Crystal record: NaAgNb6O16 (C2)

This crystal was modelled from LiNb3O8 (C2/c; itself a constructed crystal) by replacing Li by Ag, then replacing 50% of the Ag by Na in an ordered pattern.

Method
r2SCAN: meta-GGA DFT, gave the structure
HSE06: hybrid DFT, at the r2SCAN geometry
PBEsol: plane-wave DFT, relaxed for itself

Computing times, on virtual CPUs of a shared Intel Xeon server
Method | k-points | One run
r2SCAN | 3×3×4 | 2.6 min on 2 CPUs
PBEsol | 3×3×4 | 3.3 min on 1 CPU
r2SCAN+D3(BJ)-ATM | 3×3×4 | 2.7 min on 1 CPU
HSE06 | 2×2×2 | 3.4 min on 1 CPU
DD-r2SCANH | 2×2×2 | 2.7 min on 2 CPUs
One run is the wall time to compute the 24-atom cell from scratch, at fixed geometry with those k-points, plus any analysis of its bands, orbitals and charges, which differs between methods. One run of DD-r2SCANH leaves out the run for its permittivity.

Structure
Monoclinic, C2 (No. 5), with a = 9.701 Å, b = 11.883 Å, c = 5.166 Å, β = 91.3°
Na 2b (0, 0.1506, 1/2)
Ag 2a (0, 0.8503, 0)
O 4c (0.376, 0.6991, 0.119), 4c (0.373, 0.3002, 0.610), 4c (0.112, 0.3259, 0.325), 4c (0.387, 0.1723, 0.176), 4c (0.127, 0.4316, 0.833), 4c (0.126, 0.5679, 0.332), 4c (0.159, 0.0407, 0.292), 4c (0.341, 0.4615, 0.210)
Nb 2b (0, 0.6636, 1/2), 2a (0, 0.3354, 0), 4c (0.254, 0.5907, 0.007), 4c (0.251, 0.4102, 0.508)

Na has 6 O at 2.30 to 2.53 Å; Nb has 6 O at 1.83 to 2.42 Å; Ag has 6 O at 2.32 to 2.56 Å.

Stability
At 0 K, r2SCAN finds no imaginary vibration at the zone centre.

Properties
Property | r2SCAN | HSE06 | PBEsol
Band gap (eV) | 2.02 | 3.10 | 1.65
Formation energy (eV/atom) | −2.703 | n/a | −2.516
Volume per atom (Å³) | 12.40 | n/a | 12.27
Mean static permittivity | 27.0 | n/a | 29.1
Bulk modulus (GPa) | n/a | n/a | 116
Harmonic-mean electron mass (m_e) | 1.549 | n/a | 1.468

In r2SCAN the gap is indirect; the valence edge is mainly Ag d and O p; the conduction edge is mainly Nb d.